Relaxed structures from a DFT study of atomic H adsorbed on Rh(111) precovered with 13.9 F per nm²

They can include metastable forms and reference structures, such as a clean host or a free molecule. Learned potentials proposed many of the starting structures, and made any amorphous part.

A slab (F14HRh64), relaxed in rev-vdW-DF2 with the first 32 atoms held:
79
Lattice="10.7803 0 0 -5.3901 9.336 0 0 0 22.5" pbc="T T F"
Rh 0 1.556 6
Rh 2.695 1.556 6
Rh 5.39 1.556 6
Rh 8.085 1.556 6
Rh -1.347 3.89 6
Rh 1.347 3.89 6
Rh 4.043 3.89 6
Rh 6.738 3.89 6
Rh -2.695 6.224 6
Rh 0 6.224 6
Rh 2.695 6.224 6
Rh 5.39 6.224 6
Rh -4.043 8.558 6
Rh -1.348 8.558 6
Rh 1.348 8.558 6
Rh 4.043 8.558 6
Rh 1.347 0.778 8.2
Rh 4.043 0.778 8.2
Rh 6.738 0.778 8.2
Rh 9.433 0.778 8.2
Rh 0 3.112 8.2
Rh 2.695 3.112 8.2
Rh 5.39 3.112 8.2
Rh 8.085 3.112 8.2
Rh -1.347 5.446 8.2
Rh 1.347 5.446 8.2
Rh 4.043 5.446 8.2
Rh 6.738 5.446 8.2
Rh -2.695 7.78 8.2
Rh 0 7.78 8.2
Rh 2.695 7.78 8.2
Rh 5.39 7.78 8.2
Rh 2.644 4.664 10.35
Rh -0.015 0.044 10.352
Rh 2.646 0.032 10.407
Rh 5.332 0.03 10.399
Rh 8.062 0.041 10.363
Rh 1.296 2.359 10.419
Rh 3.993 2.358 10.406
Rh 6.685 2.361 10.402
Rh 9.38 2.364 10.415
Rh -0.046 4.671 10.358
Rh 5.332 4.701 10.401
Rh 8.034 4.7 10.403
Rh -1.397 7.038 10.4
Rh 1.303 7.034 10.394
Rh 3.99 7.031 10.401
Rh 6.682 7.037 10.398
Rh 5.409 1.528 12.549
Rh 4.053 3.895 12.548
Rh -2.67 6.225 12.545
Rh 0.007 6.234 12.493
Rh 2.657 6.228 12.537
Rh 1.356 8.543 12.541
Rh 4.043 8.568 12.518
Rh -0.007 1.518 12.578
Rh 2.705 1.546 12.572
Rh 8.085 1.52 12.564
Rh -1.305 3.907 12.572
Rh 1.373 3.923 12.55
Rh 6.76 3.878 12.559
Rh 5.383 6.229 12.554
Rh -4.025 8.54 12.552
Rh -1.28 8.521 12.598
H 2.838 7.671 13.49
F 1.92 0.432 14.141
F 0.569 2.799 14.129
F 3.255 2.807 14.135
F 5.951 2.785 14.133
F 8.658 2.771 14.139
F 7.307 5.128 14.131
F -0.702 5.211 14.141
F 4.559 5.18 14.142
F 5.903 7.453 14.144
F 7.231 0.323 14.197
F 4.628 0.409 14.17
F 9.949 0.37 14.159
F 1.923 5.283 14.181
F -2.074 7.444 14.168

A slab (F14HRh64), relaxed in rev-vdW-DF2 with the first 32 atoms held:
79
Lattice="10.7803 0 0 -5.3901 9.336 0 0 0 22.5" pbc="T T F"
Rh 0 1.556 6
Rh 2.695 1.556 6
Rh 5.39 1.556 6
Rh 8.085 1.556 6
Rh -1.347 3.89 6
Rh 1.347 3.89 6
Rh 4.043 3.89 6
Rh 6.738 3.89 6
Rh -2.695 6.224 6
Rh 0 6.224 6
Rh 2.695 6.224 6
Rh 5.39 6.224 6
Rh -4.043 8.558 6
Rh -1.348 8.558 6
Rh 1.348 8.558 6
Rh 4.043 8.558 6
Rh 1.347 0.778 8.2
Rh 4.043 0.778 8.2
Rh 6.738 0.778 8.2
Rh 9.433 0.778 8.2
Rh 0 3.112 8.2
Rh 2.695 3.112 8.2
Rh 5.39 3.112 8.2
Rh 8.085 3.112 8.2
Rh -1.347 5.446 8.2
Rh 1.347 5.446 8.2
Rh 4.043 5.446 8.2
Rh 6.738 5.446 8.2
Rh -2.695 7.78 8.2
Rh 0 7.78 8.2
Rh 2.695 7.78 8.2
Rh 5.39 7.78 8.2
Rh 1.332 2.367 10.345
Rh 2.653 0.03 10.387
Rh 5.345 0.029 10.41
Rh 8.044 0.026 10.431
Rh 10.744 0.022 10.395
Rh 4.033 2.359 10.363
Rh 6.698 2.357 10.405
Rh 9.382 2.353 10.417
Rh -0.047 4.688 10.405
Rh 2.662 4.668 10.355
Rh 5.355 4.669 10.363
Rh 8.035 4.696 10.408
Rh -1.403 7.034 10.408
Rh 1.302 7.033 10.401
Rh 4 7.007 10.36
Rh 6.687 7.028 10.393
Rh 0.06 1.57 12.53
Rh 2.69 1.565 12.488
Rh 0.033 6.208 12.546
Rh 2.708 6.204 12.489
Rh 5.361 6.232 12.495
Rh -4.092 8.59 12.532
Rh 5.397 1.548 12.562
Rh 8.127 1.524 12.619
Rh -1.323 3.883 12.576
Rh 1.373 3.861 12.556
Rh 4.047 3.892 12.576
Rh 6.741 3.897 12.557
Rh -2.715 6.255 12.574
Rh 1.385 8.516 12.598
Rh 4.053 8.482 12.561
Rh -1.377 8.56 12.576
H 9.592 0.73 13.422
F 4.503 0.46 14.139
F 3.174 2.715 14.135
F 5.903 2.822 14.135
F -0.736 5.078 14.142
F 1.968 5.162 14.13
F 7.225 5.217 14.136
F 4.606 5.284 14.141
F 7.231 0.458 14.179
F 0.548 2.523 14.219
F 8.598 2.846 14.174
F -2.046 7.401 14.156
F 0.639 7.436 14.161
F 3.874 7.954 14.407
F -4.182 8.84 14.415

A slab (F14HRh64), relaxed in rev-vdW-DF2 with the first 32 atoms held:
79
Lattice="10.7803 0 0 -5.3901 9.336 0 0 0 22.5" pbc="T T F"
Rh 0 1.556 6
Rh 2.695 1.556 6
Rh 5.39 1.556 6
Rh 8.085 1.556 6
Rh -1.347 3.89 6
Rh 1.347 3.89 6
Rh 4.043 3.89 6
Rh 6.738 3.89 6
Rh -2.695 6.224 6
Rh 0 6.224 6
Rh 2.695 6.224 6
Rh 5.39 6.224 6
Rh -4.043 8.558 6
Rh -1.348 8.558 6
Rh 1.348 8.558 6
Rh 4.043 8.558 6
Rh 1.347 0.778 8.2
Rh 4.043 0.778 8.2
Rh 6.738 0.778 8.2
Rh 9.433 0.778 8.2
Rh 0 3.112 8.2
Rh 2.695 3.112 8.2
Rh 5.39 3.112 8.2
Rh 8.085 3.112 8.2
Rh -1.347 5.446 8.2
Rh 1.347 5.446 8.2
Rh 4.043 5.446 8.2
Rh 6.738 5.446 8.2
Rh -2.695 7.78 8.2
Rh 0 7.78 8.2
Rh 2.695 7.78 8.2
Rh 5.39 7.78 8.2
Rh 1.33 2.373 10.345
Rh 4 6.997 10.345
Rh 2.649 0.031 10.387
Rh 5.339 0.029 10.407
Rh 8.037 0.032 10.414
Rh 10.74 0.023 10.395
Rh 4.026 2.365 10.361
Rh 6.694 2.359 10.405
Rh 9.38 2.359 10.413
Rh -0.051 4.692 10.406
Rh 2.653 4.692 10.403
Rh 5.354 4.665 10.361
Rh 8.034 4.697 10.407
Rh -1.405 7.035 10.409
Rh 1.3 7.034 10.406
Rh 6.687 7.026 10.387
Rh 0.052 1.555 12.531
Rh 2.69 1.562 12.486
Rh 5.381 6.223 12.485
Rh 4.068 8.513 12.531
Rh -4.093 8.586 12.532
Rh 5.393 1.546 12.558
Rh 8.126 1.532 12.611
Rh 1.357 3.839 12.553
Rh -1.328 3.88 12.572
Rh 4.05 3.885 12.587
Rh 6.747 3.891 12.559
Rh 0.029 6.207 12.554
Rh 2.743 6.24 12.554
Rh -2.718 6.252 12.573
Rh 1.365 8.545 12.572
Rh -1.384 8.562 12.573
H 9.642 0.655 13.47
F 4.511 0.455 14.141
F 3.187 2.697 14.14
F 5.923 2.803 14.136
F -0.756 5.087 14.141
F 1.928 5.109 14.123
F 4.649 5.226 14.14
F 7.252 5.199 14.142
F 0.606 7.445 14.141
F 7.26 0.453 14.177
F 0.562 2.554 14.204
F 8.628 2.82 14.178
F -2.078 7.424 14.158
F 3.454 7.568 14.202
F -4.33 8.716 14.423

A slab (F14HRh64), relaxed in rev-vdW-DF2 with the first 32 atoms held:
79
Lattice="10.7803 0 0 -5.3901 9.336 0 0 0 22.5" pbc="T T F"
Rh 0 1.556 6
Rh 2.695 1.556 6
Rh 5.39 1.556 6
Rh 8.085 1.556 6
Rh -1.347 3.89 6
Rh 1.347 3.89 6
Rh 4.043 3.89 6
Rh 6.738 3.89 6
Rh -2.695 6.224 6
Rh 0 6.224 6
Rh 2.695 6.224 6
Rh 5.39 6.224 6
Rh -4.043 8.558 6
Rh -1.348 8.558 6
Rh 1.348 8.558 6
Rh 4.043 8.558 6
Rh 1.347 0.778 8.2
Rh 4.043 0.778 8.2
Rh 6.738 0.778 8.2
Rh 9.433 0.778 8.2
Rh 0 3.112 8.2
Rh 2.695 3.112 8.2
Rh 5.39 3.112 8.2
Rh 8.085 3.112 8.2
Rh -1.347 5.446 8.2
Rh 1.347 5.446 8.2
Rh 4.043 5.446 8.2
Rh 6.738 5.446 8.2
Rh -2.695 7.78 8.2
Rh 0 7.78 8.2
Rh 2.695 7.78 8.2
Rh 5.39 7.78 8.2
Rh -1.363 7.011 10.336
Rh 2.705 0.013 10.357
Rh 5.368 0.024 10.388
Rh 8.06 0.019 10.412
Rh 10.769 0.006 10.427
Rh 1.33 2.343 10.415
Rh 6.716 2.346 10.396
Rh 9.404 2.346 10.412
Rh 4.033 2.355 10.39
Rh -0.06 4.672 10.387
Rh 2.69 4.671 10.413
Rh 5.367 4.666 10.39
Rh 8.053 4.675 10.388
Rh 4.026 7.013 10.415
Rh 6.732 6.987 10.357
Rh 1.315 7.052 10.387
H 1.439 5.392 11.578
Rh 2.727 1.531 12.523
Rh 5.362 1.582 12.537
Rh 6.701 3.901 12.537
Rh -2.741 6.223 12.513
Rh 5.427 6.208 12.523
Rh -0.049 6.252 12.529
Rh -4.008 8.538 12.489
Rh -1.37 8.599 12.513
Rh 0.078 1.487 12.588
Rh 8.108 1.543 12.635
Rh 1.365 3.813 12.636
Rh -1.387 3.853 12.554
Rh 4.052 3.884 12.559
Rh 2.77 6.247 12.636
Rh 4.141 8.525 12.588
Rh 1.36 8.611 12.554
F 1.563 5.321 14.126
F -1.378 5.393 14.07
F 0.031 7.832 14.07
F -2.823 7.854 14.088
F 10.358 0.244 14.207
F 7.503 0.35 14.178
F 8.838 2.663 14.177
F 0.607 2.797 14.199
F 3.271 7.411 14.199
F 2.685 1.26 14.398
F 5.296 1.532 14.415
F 3.937 3.951 14.437
F 6.711 3.984 14.415
F 5.641 6.38 14.398

A slab (F14HRh64), relaxed in rev-vdW-DF2 with the first 32 atoms held:
79
Lattice="10.7803 0 0 -5.3901 9.336 0 0 0 22.5" pbc="T T F"
Rh 0 1.556 6
Rh 2.695 1.556 6
Rh 5.39 1.556 6
Rh 8.085 1.556 6
Rh -1.347 3.89 6
Rh 1.347 3.89 6
Rh 4.043 3.89 6
Rh 6.738 3.89 6
Rh -2.695 6.224 6
Rh 0 6.224 6
Rh 2.695 6.224 6
Rh 5.39 6.224 6
Rh -4.043 8.558 6
Rh -1.348 8.558 6
Rh 1.348 8.558 6
Rh 4.043 8.558 6
Rh 1.347 0.778 8.2
Rh 4.043 0.778 8.2
Rh 6.738 0.778 8.2
Rh 9.433 0.778 8.2
Rh 0 3.112 8.2
Rh 2.695 3.112 8.2
Rh 5.39 3.112 8.2
Rh 8.085 3.112 8.2
Rh -1.347 5.446 8.2
Rh 1.347 5.446 8.2
Rh 4.043 5.446 8.2
Rh 6.738 5.446 8.2
Rh -2.695 7.78 8.2
Rh 0 7.78 8.2
Rh 2.695 7.78 8.2
Rh 5.39 7.78 8.2
Rh 1.326 2.38 10.345
Rh 2.638 0.033 10.399
Rh 5.339 0.03 10.403
Rh 8.032 0.033 10.423
Rh 10.733 0.022 10.405
Rh 9.384 2.332 10.364
Rh 3.995 2.366 10.406
Rh 6.684 2.366 10.398
Rh -0.049 4.693 10.391
Rh 2.637 4.704 10.413
Rh 5.342 4.694 10.404
Rh 8.033 4.7 10.4
Rh -1.405 7.032 10.403
Rh 1.324 7.047 10.361
Rh 4 6.997 10.35
Rh 6.678 7.035 10.4
Rh 2.701 1.546 12.543
Rh 0.015 1.578 12.517
Rh -1.347 3.9 12.499
Rh 6.77 3.883 12.545
Rh -0.001 6.211 12.495
Rh -1.34 8.536 12.545
Rh 4.04 8.535 12.532
Rh 5.42 1.545 12.561
Rh 8.139 1.558 12.623
Rh 1.312 3.875 12.562
Rh 4.046 3.891 12.566
Rh -2.635 6.189 12.596
Rh 2.714 6.243 12.557
Rh 5.417 6.22 12.553
Rh 1.348 8.528 12.575
Rh -4.042 8.552 12.559
H 9.682 0.637 13.5
F 4.58 0.448 14.13
F 1.834 0.466 14.142
F 3.23 2.796 14.132
F 5.962 2.793 14.138
F 1.816 5.129 14.133
F 4.599 5.13 14.137
F 0.518 7.366 14.138
F 7.287 0.454 14.187
F 0.503 2.772 14.154
F 8.704 2.905 14.174
F 7.349 5.131 14.168
F -2.103 7.41 14.167
F 3.299 7.507 14.16
F 5.945 7.492 14.151
